Relaxed structures from a DFT study of the asymmetric 52.2° grain boundary (3 -4 0)/(2 -11 10) (Σ75) in L12 Al3Sc

They can include metastable forms and reference structures, such as a clean host or a free molecule. Learned potentials proposed many of the starting structures, and made any amorphous part.

A form of the boundary (360 Al and 120 Sc atoms), relaxed in r2SCAN:
480
Lattice="12.2598 0 0.0035 -4.0866 20.433 0.0113 2.7438 7.7442 33.6082" pbc="T T T"
Sc 0 0 0
Sc 8.182 0.003 0.014
Al 6.131 10.223 0.013
Al 2.041 7.362 0.426
Al 6.131 7.364 0.431
Al 10.217 7.365 0.425
Al 0.008 17.566 0.372
Al 4.088 17.565 0.393
Al 8.17 17.562 0.389
Al 2.041 4.508 0.835
Al 6.129 4.507 0.839
Sc 0 14.701 0.796
Sc 4.091 14.696 0.795
Sc 8.176 14.7 0.813
Al 10.214 4.511 0.859
Al 2.032 1.64 1.229
Al 6.131 1.639 1.245
Al 0.008 11.839 1.221
Al 4.08 11.839 1.226
Al 8.178 11.847 1.23
Al 10.215 1.642 1.254
Al -2.053 19.204 1.619
Al 2.05 19.208 1.617
Al 6.122 19.215 1.641
Sc 0.014 8.985 1.667
Sc 4.091 8.992 1.654
Sc 8.17 8.998 1.661
Al -2.048 16.334 2.014
Al 2.052 16.341 2.009
Al 6.125 16.321 2.045
Al -0.001 6.136 2.055
Al 4.091 6.14 2.059
Al 8.171 6.141 2.084
Al 2.049 13.461 2.438
Al 6.132 13.463 2.449
Sc -0.005 3.29 2.482
Sc 4.093 3.278 2.464
Sc 8.164 3.283 2.495
Al -2.043 13.486 2.46
Al -0.002 20.849 2.827
Al 2.052 10.612 2.884
Al 6.121 10.626 2.904
Al 10.235 10.617 2.886
Al 4.086 20.855 2.923
Al 8.152 20.853 2.889
Sc 0.014 17.985 3.229
Sc 8.141 17.971 3.228
Al 2.065 7.775 3.31
Al 6.128 7.773 3.31
Al 10.218 7.758 3.286
Sc 4.089 17.965 3.251
Al 0.008 15.105 3.625
Al 4.094 15.092 3.643
Al 2.068 4.908 3.702
Al 6.13 4.941 3.702
Al 8.17 15.104 3.704
Al 10.204 4.913 3.76
Al 2.009 2.047 4.082
Al 10.207 2.05 4.132
Al 6.14 2.068 4.136
Sc 0.009 12.249 4.093
Sc 4.078 12.25 4.089
Sc 8.188 12.247 4.114
Al 8.172 9.42 4.531
Al -2.086 19.6 4.469
Al 2.059 19.644 4.502
Al 6.087 19.637 4.534
Al 0.048 9.384 4.576
Al 4.087 9.414 4.61
Al -2.066 16.728 4.832
Al 2.064 16.757 4.849
Sc 0.043 6.527 4.892
Sc 4.088 6.555 4.901
Al 6.096 16.728 4.914
Sc 8.151 6.602 4.979
Al 2.072 13.857 5.233
Al 0.024 3.723 5.35
Al -2.009 13.911 5.338
Al 6.107 13.871 5.334
Al 4.104 3.737 5.364
Al 8.183 3.766 5.382
Sc -0.025 21.252 5.604
Al 2.088 10.857 5.759
Al 10.302 11.035 5.761
Sc 8.12 21.247 5.871
Sc 4.053 21.346 5.94
Al 5.952 11.125 6
Al 8.12 18.371 6.03
Al 10.266 8.188 6.078
Al 0.018 18.389 6.061
Al 4.04 18.375 6.141
Al 6.026 8.302 6.157
Al 2.191 8.128 6.398
Sc 0.113 15.531 6.393
Sc 4.022 15.437 6.478
Al 6.141 5.228 6.577
Al 2.156 5.312 6.726
Al 10.129 5.401 6.741
Sc 8.065 15.577 6.672
Al 2.098 2.545 6.836
Al 10.33 2.67 6.79
Al 8.35 12.74 6.918
Al 0.265 12.673 7.124
Al 5.838 2.501 7.166
Al -2.075 19.899 7.23
Sc 8.23 9.84 7.339
Al 1.935 19.917 7.302
Al 5.949 19.816 7.418
Sc -0.013 9.706 7.534
Al -2.007 17.189 7.506
Al 0.022 6.876 7.612
Sc 3.399 12.564 7.647
Al 2.09 17.224 7.708
Al 4.24 6.523 7.968
Al 6.096 13.656 8.048
Al 8.187 3.119 8.08
Al 10.383 14.372 8.205
Sc 12.332 4.082 8.326
Al 7.031 7.15 8.331
Al -0.162 21.47 8.336
Al 5.143 17.264 8.387
Al 10.476 11.772 8.473
Al 9.71 7.863 8.68
Al 2.809 9.905 8.666
Al 5.534 10.8 8.773
Sc 7.969 18.411 8.791
Al -3.133 21.806 8.895
Sc -0.118 18.779 9.021
Al 3.593 21.04 8.971
Al 0.066 16.076 9.075
Sc 3.33 3.613 9.274
Al 6.158 4.517 9.312
Sc 6.263 21.946 9.313
Al 7.985 11.794 9.367
Al 1.459 13.856 9.366
Al 4.061 14.821 9.444
Sc 8.937 5.313 9.708
Sc 2.019 7.262 9.746
Al 6.924 15.633 9.668
Al 4.784 8.302 9.928
Al 11.548 6.357 9.984
Al 9.615 16.387 9.953
Al 2.715 18.486 10.05
Al 5.492 19.366 10.209
Sc 7.486 9.165 10.342
Al 10.195 10.035 10.319
Sc 0.659 11.188 10.361
Al 3.421 12.085 10.525
Al 1.419 22.27 10.469
Al -1.206 21.226 10.667
Al 8.235 2.782 10.812
Al 8.093 20.286 10.752
Sc 6.087 13.078 10.877
Al 8.866 13.895 10.884
Al 10.924 3.746 10.982
Al 1.403 4.732 11.048
Al 4.087 5.704 11.072
Al 2.027 15.936 11.14
Al 6.834 6.591 11.267
Sc -0.679 14.797 11.261
Sc 4.792 16.852 11.381
Al 9.541 7.519 11.491
Al 0.02 8.54 11.518
Al 7.542 17.724 11.536
Al 2.71 9.46 11.592
Al 0.727 19.639 11.73
Al 5.424 10.438 11.818
Sc -2.04 18.692 11.751
Sc 3.449 20.646 11.881
Al 8.14 11.357 12.078
Al 10.861 12.255 12.133
Al 6.147 21.622 12.12
Sc 8.913 22.562 12.111
Al 3.444 3.087 12.208
Sc 6.14 4.041 12.328
Al 1.376 13.244 12.255
Al 4.061 14.273 12.397
Al 8.875 4.951 12.563
Al 6.83 15.198 12.591
Sc 11.594 5.946 12.755
Al 2.064 6.892 12.751
Al 9.579 16.123 12.785
Sc 4.783 7.836 12.893
Al 0.023 17.103 12.859
Al 2.752 18.065 12.986
Al 7.48 8.778 13.132
Al 5.484 19.018 13.126
Sc 10.209 9.713 13.229
Al 0.686 10.686 13.311
Sc 3.41 11.646 13.447
Al 8.213 19.977 13.395
Al -1.332 20.919 13.443
Al 1.354 21.868 13.449
Al 6.127 12.604 13.677
Al 4.078 22.824 13.666
Al 10.927 3.333 13.812
Sc 8.868 13.543 13.81
Al 1.399 4.297 13.902
Al 4.1 5.255 13.998
Al -0.669 14.476 14.002
Sc 2.038 15.463 14.049
Al 6.817 6.192 14.167
Al 4.774 16.424 14.222
Al 9.542 7.142 14.352
Al 12.284 8.112 14.441
Sc 7.516 17.362 14.382
Al 2.732 9.057 14.537
Al 10.243 18.316 14.556
Sc 0.705 19.281 14.626
Al 5.451 10.011 14.715
Al 3.418 20.239 14.758
Al 8.176 10.956 14.9
Sc 6.135 21.192 14.95
Al 10.905 11.904 15.011
Al 8.874 22.155 15.046
Al 1.377 12.864 15.133
Sc -0.656 23.105 15.135
Al 6.14 3.622 15.267
Al 4.091 13.828 15.278
Sc 8.868 4.559 15.438
Al 6.827 14.777 15.456
Al 11.595 5.515 15.584
Al 9.549 15.731 15.622
Sc 2.061 6.47 15.669
Al 0.018 16.695 15.729
Al 4.781 7.413 15.79
Al 2.744 17.645 15.853
Sc 7.498 8.362 15.974
Al 5.462 18.595 16.01
Al 10.224 9.325 16.107
Sc 0.695 10.274 16.203
Al 8.184 19.548 16.185
Al 3.416 11.239 16.342
Al -1.344 20.512 16.281
Al 1.386 21.471 16.375
Sc 6.139 12.192 16.525
Al 4.102 22.42 16.55
Al 8.869 13.135 16.678
Al 6.827 23.363 16.696
Al 1.377 3.882 16.801
Sc -0.667 14.099 16.801
Al 4.099 4.835 16.907
Al 2.058 15.063 16.925
Al 6.825 5.778 17.053
Sc 4.788 16.006 17.078
Al 9.541 6.727 17.228
Al 12.27 7.686 17.322
Al 7.51 16.958 17.261
Al 2.742 8.649 17.418
Sc 10.232 17.923 17.4
Al 0.702 18.872 17.496
Al 5.464 9.602 17.592
Sc 3.429 19.836 17.628
Al 8.183 10.553 17.75
Al 6.145 20.784 17.813
Al 10.909 11.502 17.874
Sc 8.866 21.728 17.934
Al 1.377 12.466 17.981
Al -0.669 22.682 18.019
Al 4.099 13.421 18.147
Sc 2.058 23.639 18.165
Al 6.835 14.37 18.324
Al 4.786 24.576 18.335
Sc 11.583 5.093 18.467
Al 9.549 15.334 18.47
Al 2.052 6.042 18.557
Al 0.021 16.294 18.592
Sc 4.791 7.006 18.653
Al 2.75 17.242 18.703
Al 7.509 7.959 18.845
Al 5.475 18.187 18.888
Sc 10.222 8.916 18.977
Al 0.684 9.881 19.047
Al 8.194 19.141 19.065
Sc 3.411 10.836 19.221
Al -1.357 20.085 19.161
Al 1.385 21.056 19.251
Al 6.152 11.773 19.381
Al 4.11 22.005 19.435
Sc 8.888 12.735 19.554
Al 11.596 13.722 19.601
Al 6.826 22.943 19.604
Al 9.527 23.901 19.7
Sc 2.059 14.654 19.793
Al -0.001 24.864 19.791
Al 6.848 5.373 19.936
Al 4.799 15.593 19.926
Al 9.572 6.33 20.154
Al 12.259 7.278 20.16
Al 2.714 8.221 20.208
Sc 7.517 16.551 20.156
Al 10.241 17.512 20.292
Sc 0.718 18.484 20.374
Al 5.443 9.18 20.476
Al 3.446 19.419 20.47
Al 8.175 10.133 20.616
Al 10.904 11.095 20.744
Sc 6.144 20.362 20.71
Al 1.347 12.074 20.818
Sc -0.668 22.252 20.848
Al 8.863 21.306 20.852
Al 4.097 12.999 21.012
Al 2.051 23.247 21.04
Al 6.866 13.925 21.206
Al 9.55 14.953 21.348
Sc 4.786 24.156 21.275
Al 7.483 25.11 21.395
Sc 2.014 5.636 21.492
Al 4.779 6.576 21.483
Al 0.066 15.942 21.47
Al 2.786 16.84 21.524
Sc 7.478 7.551 21.722
Al 5.502 17.759 21.784
Al 10.199 8.558 21.873
Sc 12.966 9.506 21.852
Al 8.216 18.738 22.01
Al 3.385 10.474 22.067
Al 10.906 19.658 22.084
Al 1.386 20.679 22.112
Sc 6.135 11.346 22.222
Sc 11.606 13.401 22.342
Al 4.093 21.607 22.336
Al 8.899 12.262 22.462
Al 6.839 22.493 22.53
Al 9.523 23.465 22.555
Al 0.002 24.451 22.621
Al 2.061 14.302 22.719
Sc 4.839 15.12 22.726
Al 2.692 25.416 22.791
Al 12.133 6.971 22.936
Al 2.833 7.912 22.851
Al 9.507 5.928 23.133
Al 7.506 16.112 23.078
Sc 10.268 17.009 23.242
Al 0.731 18.163 23.284
Sc 3.441 19.032 23.261
Al 5.435 8.832 23.394
Al 8.211 9.712 23.553
Al 1.311 11.81 23.65
Al -0.621 21.84 23.619
Al 6.142 19.895 23.675
Al 4.002 12.564 23.935
Sc 8.908 20.936 23.857
Sc 1.99 22.885 23.895
Al 6.866 13.377 24.159
Al 9.467 14.342 24.236
Al 2.942 16.404 24.235
Sc 4.663 6.252 24.29
Al 4.768 23.681 24.29
Sc 7.597 24.585 24.329
Al 10.86 12.121 24.528
Al 7.334 7.157 24.631
Sc 11.045 9.418 24.582
Al 14.06 6.392 24.708
Sc 2.957 9.786 24.812
Al 5.393 17.398 24.83
Al 8.118 18.293 24.936
Al 1.217 20.334 24.923
Al 0.451 16.425 25.129
Al 5.784 10.933 25.216
Al 11.088 6.728 25.267
Al 3.895 21.048 25.272
Sc -1.406 24.116 25.277
Al 0.544 13.826 25.397
Al 2.739 25.078 25.523
Al 4.831 14.541 25.555
Al 6.686 21.675 25.634
Al 8.836 10.974 25.895
Sc 7.528 15.634 25.955
Al 10.905 21.322 25.99
Al 12.934 11.008 26.097
Sc 10.94 18.492 26.069
Al 4.977 8.382 26.185
Al 8.991 8.28 26.3
Sc 2.697 18.358 26.264
Al 13.001 8.299 26.372
Al 5.089 25.697 26.437
Al 10.662 15.525 26.479
Al 2.577 15.458 26.685
Al 0.597 25.527 26.813
Al 8.828 25.653 26.766
Sc 2.862 12.621 26.931
Al 0.798 22.797 26.861
Al 8.77 22.885 26.876
Al 4.785 22.969 27.026
Sc 6.905 12.761 27.125
Sc 10.813 12.666 27.209
Al 8.735 20.069 27.205
Al 4.9 19.896 27.446
Al 6.886 9.823 27.462
Al 10.908 9.809 27.542
Al 0.661 20.01 27.524
Al 2.807 9.827 27.572
Al 4.974 17.073 27.603
Sc 6.874 6.852 27.663
Sc 2.807 6.95 27.732
Al 0.624 17.163 27.842
Al 8.839 17.341 27.844
Sc 10.951 6.945 27.999
Al 2.744 24.432 28.22
Al 6.823 24.461 28.239
Al 4.819 14.327 28.269
Al 12.936 14.286 28.265
Al 10.903 24.475 28.253
Al 8.855 14.341 28.37
Sc 2.775 21.595 28.624
Al 4.83 11.469 28.689
Sc 6.838 21.643 28.702
Sc 10.883 21.671 28.711
Al 8.863 11.441 28.754
Al 12.993 11.469 28.771
Al 6.839 18.783 28.993
Al 10.879 18.813 29.027
Al 4.84 8.561 29.068
Al 8.867 8.554 29.1
Al 13.013 8.598 29.133
Al 2.754 18.777 29.071
Sc 6.848 15.948 29.513
Sc 10.918 15.949 29.51
Sc 2.739 15.951 29.489
Al 0.719 26.148 29.471
Al 4.787 26.13 29.467
Al 8.917 26.15 29.52
Al 0.723 23.285 29.843
Al 2.757 13.094 29.899
Al 4.796 23.257 29.901
Al 8.858 23.289 29.9
Al 6.832 13.106 29.96
Al 10.919 13.093 29.978
Al 0.709 20.439 30.317
Al 4.798 20.424 30.292
Al 8.861 20.423 30.293
Sc 2.786 10.227 30.375
Sc 6.838 10.233 30.351
Sc 10.912 10.213 30.373
Al 2.775 7.345 30.714
Al 6.84 7.343 30.68
Al 0.692 17.58 30.716
Al 4.806 17.571 30.699
Al 8.875 17.585 30.719
Al 10.928 7.349 30.775
Al 12.97 14.711 31.143
Sc 2.763 24.915 31.108
Sc 6.833 24.919 31.138
Sc 10.932 24.908 31.121
Al 4.795 14.735 31.154
Al 8.878 14.737 31.165
Al 2.755 22.057 31.519
Al 6.835 22.057 31.544
Al 10.928 22.061 31.548
Al 4.801 11.877 31.558
Al 8.874 11.857 31.594
Al 12.975 11.863 31.589
Sc 2.757 19.2 31.942
Sc 6.836 19.206 31.949
Sc 10.912 19.213 31.935
Al 4.804 8.983 31.962
Al 8.877 8.989 31.985
Al 12.979 8.994 31.983
Al 0.712 26.556 32.348
Al 2.749 16.351 32.373
Al 6.847 16.359 32.377
Al 10.919 16.359 32.382
Al 4.796 26.559 32.358
Al 8.894 26.558 32.374
Al 0.712 23.687 32.744
Sc 2.75 13.498 32.79
Sc 6.836 13.502 32.808
Sc 10.927 13.496 32.806
Al 4.797 23.691 32.763
Al 8.885 23.69 32.768
Al 2.756 10.636 33.214
Al 6.839 10.633 33.21
Al 10.918 10.632 33.23
Al 0.709 20.833 33.178
Al 4.796 20.834 33.172
Al 8.885 20.836 33.177
Sc 6.831 7.762 33.577
Al 0.7 17.961 33.608
Al 4.796 17.974 33.59

A form of the boundary (324 Al and 108 Sc atoms), relaxed in r2SCAN:
432
Lattice="12.2598 0 -0.0048 -4.0866 20.433 0.0118 -5.4777 -9.2929 30.3066" pbc="T T T"
Al 6.13 0 0
Al 10.189 0.033 -0.006
Sc 0.014 10.216 0.034
Al -2.028 20.415 0.009
Al 8.167 7.336 0.272
Al 0.018 7.34 0.379
Al 4.091 7.335 0.378
Al -2.049 17.578 0.431
Al 2.036 17.582 0.431
Al 6.11 17.587 0.428
Sc 0.02 4.486 0.799
Sc 4.097 4.474 0.814
Sc 8.169 4.495 0.77
Al 6.115 14.722 0.823
Al -2.04 14.748 0.893
Al 2.041 14.713 0.882
Al -2.025 11.867 1.249
Al 6.129 11.861 1.228
Al -0.005 1.644 1.265
Al 4.082 1.624 1.252
Al 8.15 1.653 1.268
Al 2.054 11.841 1.298
Al 6.125 8.96 1.545
Al -2.003 9.012 1.581
Al 2.067 8.976 1.637
Sc -4.123 19.225 1.628
Sc 4.055 19.22 1.645
Sc 0 19.207 1.686
Al 6.121 6.117 1.976
Al 10.256 6.112 1.979
Al 2.08 6.09 2.06
Al -0.002 16.344 2.125
Al 4.059 16.348 2.059
Al 8.15 16.371 2.085
Al 2.041 3.25 2.488
Al 6.104 3.278 2.474
Al 10.202 3.278 2.452
Sc 4.084 13.475 2.478
Sc 8.184 13.507 2.458
Sc 0.037 13.486 2.579
Al 8.202 10.642 2.817
Al 2.014 0.398 2.933
Al 6.108 0.437 2.935
Al 10.13 0.484 2.913
Al 0.05 10.62 2.939
Al 4.108 10.586 2.851
Sc 8.217 7.764 3.006
Sc 4.099 7.75 3.245
Sc 0.057 7.76 3.214
Al -2.088 17.945 3.27
Al 2.032 17.963 3.342
Al 6.044 18.025 3.294
Al 8.195 4.998 3.613
Al 0.056 4.924 3.674
Al 6.098 15.139 3.671
Al 4.132 4.91 3.772
Al -2.022 15.145 3.82
Al 2.05 15.092 3.753
Al -2.014 12.234 4.074
Al 6.13 12.3 4.077
Sc 4.078 2.025 4.152
Al 2.117 12.138 4.208
Sc -0.031 2.071 4.266
Sc 8.012 2.209 4.301
Al 6.277 9.278 4.336
Al -0.11 -0.76 4.444
Al -2.046 9.41 4.421
Al 8.07 -0.772 4.538
Al 4.096 -0.864 4.597
Al 2.087 9.331 4.671
Al -1.998 6.544 4.823
Al 6.147 6.468 4.865
Sc 4.038 16.655 4.911
Al 2.123 6.525 5.033
Sc -4.289 16.892 4.991
Al -1.984 3.9 5.092
Sc 0.052 16.761 5.051
Al -4.056 14.031 5.209
Al 2.091 3.773 5.277
Al 4.066 13.752 5.385
Al 0.31 13.916 5.61
Al 8.302 7.924 5.668
Sc 4.385 10.703 5.668
Sc 8.102 11.139 5.682
Al 2.045 0.718 5.771
Al 9.961 0.844 5.772
Al 5.985 0.686 5.903
Al 5.68 3.719 5.914
Sc -0.035 11.013 5.892
Al -2.153 18.459 5.909
Al -0.018 8.173 5.966
Al 2.232 18.314 6.324
Al 8.165 4.8 6.356
Al 4.134 7.833 6.355
Al 6.098 15.201 6.497
Al 9.378 -1.772 6.638
Al -1.896 13.006 6.64
Sc 0.045 5.399 6.688
Al -2.218 15.689 6.736
Al 6.495 8.938 7.059
Sc -0.28 -0.456 7.191
Al -2.448 9.541 7.192
Al 2.516 12.013 7.153
Al 7.644 2.235 7.322
Al 1.67 15.636 7.343
Al 3.739 2.077 7.437
Al 1.034 2.666 7.381
Al 5.539 12.631 7.384
Sc 4.013 -0.945 7.557
Sc 3.328 5.113 7.572
Sc -1.949 3.096 7.688
Al 6.09 6.14 7.695
Al -4.205 13.478 7.755
Al 4.156 16.406 7.892
Sc 1.958 9.032 8.094
Al -5.311 17.201 8.067
Sc 8.849 6.99 8.181
Al 1.344 -2.396 8.386
Al 6.807 -0.29 8.378
Al -0.718 7.916 8.377
Al 9.513 0.524 8.527
Al 4.585 10.106 8.475
Sc 0.492 12.956 8.742
Sc 7.401 10.889 8.806
Al -2.137 11.731 8.816
Al 5.505 3.521 8.857
Al 3.35 13.878 8.935
Al 8.185 4.432 9.147
Al -0.309 1.455 9.18
Al 6.126 -2.791 9.336
Sc 6.107 14.715 9.342
Al -3.389 15.579 9.303
Sc -0.631 16.515 9.313
Al -1.377 5.394 9.358
Al 1.395 6.366 9.37
Al 4.018 7.375 9.395
Sc 8.907 -1.93 9.729
Al 6.755 8.293 9.719
Al 4.797 0.948 9.838
Al -0.631 -1.078 9.917
Sc 2.023 0.068 9.882
Al -2.769 9.202 9.917
Al -0.052 10.218 9.888
Al 2.575 11.23 10.037
Sc 7.527 1.89 10.224
Al 5.342 12.151 10.276
Sc 0.693 3.772 10.417
Al -2.085 2.892 10.501
Al 3.395 4.743 10.535
Al -4.148 13.038 10.511
Al -1.4 14.026 10.557
Al 1.333 14.996 10.594
Sc 6.097 5.709 10.685
Al 4.047 15.975 10.785
Al 4.117 -1.597 10.951
Al -3.428 6.622 10.962
Al -5.429 16.875 10.978
Al 1.432 -2.606 11.109
Sc -0.702 7.619 11.14
Al 2.006 8.572 11.12
Al 6.803 -0.684 11.253
Sc 4.693 9.543 11.288
Al -2.691 0.262 11.463
Al -4.834 10.462 11.558
Sc -2.086 11.412 11.639
Al 0.061 1.224 11.741
Al 2.75 2.195 11.67
Al 0.626 12.407 11.713
Al 5.428 3.119 11.792
Sc 3.345 13.38 11.868
Al 8.132 4.077 12.033
Al 6.087 14.298 12.091
Al -1.358 5.013 12.177
Al 1.364 5.973 12.242
Sc -3.42 15.234 12.196
Al 4.033 6.933 12.334
Al -0.683 16.215 12.255
Sc 6.102 -3.245 12.362
Al 8.841 -2.311 12.569
Al 6.758 7.88 12.558
Sc -0.67 -1.389 12.739
Al 2.073 -0.418 12.795
Al -2.759 8.836 12.753
Al -0.024 9.808 12.833
Sc 4.767 0.536 12.882
Al 2.654 10.761 12.923
Al 7.475 1.486 13.077
Al 5.392 11.707 13.119
Sc -2.06 2.443 13.302
Al -4.11 12.647 13.311
Al 0.685 3.409 13.371
Al -1.385 13.612 13.398
Sc 3.402 4.359 13.475
Al 1.312 14.578 13.483
Al 6.105 5.307 13.617
Al 4.047 15.539 13.648
Al -1.372 -3.965 13.818
Sc -3.426 6.252 13.809
Al 1.371 -3.01 13.937
Al 4.078 -2.038 14.018
Al -0.704 7.211 13.963
Sc 2.006 8.165 14.047
Al 6.798 -1.088 14.154
Al 4.722 9.113 14.166
Al -2.726 -0.15 14.337
Sc -4.811 10.059 14.377
Al 0.005 0.806 14.506
Al -2.074 11.015 14.517
Al 2.719 1.767 14.563
Sc 0.637 11.979 14.617
Al 5.44 2.721 14.697
Al 3.356 12.946 14.725
Al -4.105 3.68 14.885
Sc -6.163 13.882 14.896
Al -1.376 4.625 15.058
Al -3.417 14.822 15.053
Sc 3.385 -4.639 15.155
Al 1.342 5.578 15.155
Al 6.101 -3.667 15.256
Al 4.059 6.531 15.252
Sc 8.847 -2.726 15.413
Al 6.789 7.476 15.424
Al -0.672 -1.79 15.584
Al -2.756 8.434 15.612
Sc 2.047 -0.823 15.692
Al -0.035 9.388 15.746
Al 4.758 0.14 15.792
Al 2.679 10.35 15.803
Sc 7.495 1.096 15.932
Al 5.41 11.305 15.973
Al -2.038 2.042 16.143
Al -4.115 12.244 16.155
Sc 0.678 2.99 16.262
Al 3.387 3.944 16.346
Al -1.394 13.194 16.291
Al 1.312 14.165 16.372
Sc 6.11 4.904 16.5
Al 4.055 15.12 16.491
Al -1.363 -4.384 16.661
Al -3.421 5.848 16.692
Al 1.371 -3.423 16.826
Sc -0.719 6.797 16.834
Al 4.069 -2.456 16.911
Al 1.998 7.746 16.938
Al 6.794 -1.491 16.998
Sc 4.744 8.713 17.007
Al -2.708 -0.551 17.19
Al -4.791 9.669 17.232
Al 0.03 0.395 17.386
Sc -2.083 10.619 17.427
Al 2.708 1.347 17.476
Al 0.611 11.573 17.515
Al 5.443 2.319 17.556
Sc 3.354 12.544 17.57
Al -6.157 13.466 17.74
Al -4.075 3.276 17.751
Sc -3.418 14.4 17.947
Al -1.349 4.222 17.975
Al 3.366 -5.06 18.054
Sc 6.104 -4.079 18.113
Al 1.32 5.182 18.067
Al 4.042 6.142 18.133
Al -3.404 -3.143 18.218
Al -5.448 7.078 18.276
Sc -0.661 -2.225 18.441
Al -2.745 8.036 18.517
Al 2.058 -1.251 18.596
Al -0.066 8.96 18.64
Al 2.623 9.931 18.568
Sc 4.77 -0.256 18.67
Al 7.518 0.693 18.751
Al 5.375 10.893 18.847
Sc -2.009 1.613 19.021
Al -4.119 11.84 19.056
Al 0.678 2.584 19.19
Sc 3.385 3.536 19.169
Al 1.251 13.761 19.2
Al 8.113 -5.72 19.331
Al 6.111 4.534 19.347
Al -1.434 12.752 19.358
Al -1.363 -4.82 19.524
Sc -3.414 5.447 19.624
Al 1.351 -3.841 19.715
Al 4.084 -2.871 19.752
Al 6.832 -1.882 19.798
Al -0.711 6.413 19.774
Al 4.769 8.263 19.808
Sc 1.99 7.383 19.892
Al -2.658 -0.996 20.033
Sc -4.843 9.265 20.085
Al 0.108 -0.074 20.272
Al 2.735 0.938 20.421
Al 5.453 1.954 20.392
Sc 0.661 11.087 20.427
Al 3.314 12.233 20.392
Al -2.114 10.208 20.471
Al -4.071 2.862 20.59
Sc -6.224 13.085 20.58
Al -1.334 3.78 20.915
Al 1.289 4.789 20.939
Sc 3.315 -5.359 20.996
Al 6.073 -4.424 21.006
Sc -3.423 -3.559 20.967
Al 4.061 5.761 20.951
Al -3.442 13.946 20.973
Al 2.992 9.7 21.129
Al -5.502 6.723 21.162
Al -0.667 -2.723 21.374
Al 4.821 -0.576 21.493
Sc -4.718 0.266 21.503
Al -2.821 7.634 21.452
Sc 2.192 -1.801 21.567
Al -1.902 1.049 21.834
Al -6.829 10.631 21.782
Al 3.401 3.24 21.932
Al -4.124 11.445 21.931
Al 1.339 13.551 21.924
Sc -6.166 4.165 22.129
Al 7.995 -6.045 22.242
Sc 0.725 2.123 22.215
Al -1.472 -5.251 22.417
Al 6.889 -2.323 22.555
Al -3.406 5.015 22.614
Sc 4.633 8.059 22.621
Sc -0.644 6.042 22.737
Sc -1.33 12.1 22.752
Al -2.856 -1.475 22.925
Al 1.649 8.489 22.928
Al -1.055 9.079 22.872
Al 1.014 -4.48 22.966
Al -4.961 8.921 22.987
Al 5.131 1.614 23.117
Sc 2.963 11.612 23.118
Al 0.168 -0.858 23.156
Al -3.811 2.218 23.25
Al 4.902 -4.533 23.573
Sc 2.639 5.756 23.621
Al 4.58 -1.851 23.669
Al -6.694 12.927 23.671
Al -3.414 -4.045 23.812
Al 0.451 -7.158 23.985
Al -1.45 3.322 23.954
Al -5.481 6.356 23.954
Al 2.702 2.983 24.343
Al 4.836 -7.303 24.4
Sc 2.718 0.142 24.417
Al -2.996 7.437 24.395
Al -3.301 10.469 24.406
Al -7.277 10.312 24.537
Al 0.639 10.437 24.538
Sc -5.418 0.016 24.627
Sc -1.701 0.453 24.641
Al -5.618 3.231 24.641
Al 2.373 -2.76 24.699
Al -1.383 -2.596 24.924
Al 0.593 7.382 25.032
Al 6.74 -2.876 25.1
Al 4.668 7.255 25.217
Sc 6.972 -5.737 25.318
Sc 2.631 -5.605 25.258
Al 0.561 4.631 25.276
Sc -1.354 -5.5 25.398
Al -3.463 4.687 25.445
Al 4.682 4.611 25.487
Al 0.596 1.824 25.638
Al -1.412 12.019 25.712
Al -5.386 11.927 25.771
Al 4.73 1.745 25.888
Al 2.794 11.916 25.865
Al -3.593 1.878 25.974
Sc -5.328 8.947 26.008
Sc 2.715 9.084 26.043
Al 0.566 -0.983 26.101
Al -3.446 -1.145 26.232
Al 4.697 -1.078 26.235
Sc -1.395 9.13 26.157
Al 4.706 -3.989 26.489
Al -1.449 6.246 26.537
Al -3.415 -3.983 26.639
Al 0.634 -3.937 26.556
Al 2.628 6.232 26.635
Al -5.511 6.157 26.696
Al -3.36 -6.87 27.015
Al 0.651 -6.808 26.967
Al 4.771 -6.79 27.039
Sc -1.415 3.406 27.064
Sc 2.626 3.396 27.095
Sc -5.534 3.391 27.303
Al 2.634 0.536 27.37
Al -7.447 10.671 27.396
Al -3.424 10.718 27.374
Al 0.67 10.758 27.376
Al -5.518 0.513 27.492
Al -1.424 0.569 27.458
Sc 2.647 -2.33 27.73
Sc -1.4 -2.319 27.831
Al -3.42 7.877 27.835
Al 0.642 7.905 27.822
Sc -5.5 -2.352 27.852
Al -7.519 7.878 27.857
Al -5.466 -5.215 28.224
Al 2.686 -5.188 28.184
Al 0.604 5.066 28.249
Al -1.375 -5.192 28.25
Al -7.573 5.043 28.33
Al -3.438 5.039 28.333
Sc 2.683 -8.052 28.623
Sc -1.372 -8.065 28.665
Sc 6.807 -8.07 28.681
Al 4.686 2.143 28.728
Al 0.617 2.179 28.672
Al -3.441 2.195 28.764
Al 0.629 -0.686 29.011
Al -5.466 9.502 29.041
Al 2.689 9.511 29.044
Al -3.445 -0.706 29.081
Al 4.709 -0.712 29.06
Al -1.399 9.531 29.057
Al 0.642 -3.558 29.427
Al 4.724 -3.592 29.417
Al -3.432 -3.567 29.486
Sc -5.486 6.66 29.539
Sc -1.413 6.681 29.495
Sc 2.664 6.669 29.51
Al -3.427 -6.432 29.881
Al 0.647 -6.426 29.878
Al 4.733 -6.423 29.878
Al -1.407 3.82 29.931
Al 2.665 3.815 29.93
Al -5.484 3.82 30.037
Sc -1.391 0.924 30.307
Sc 2.67 0.939 30.275
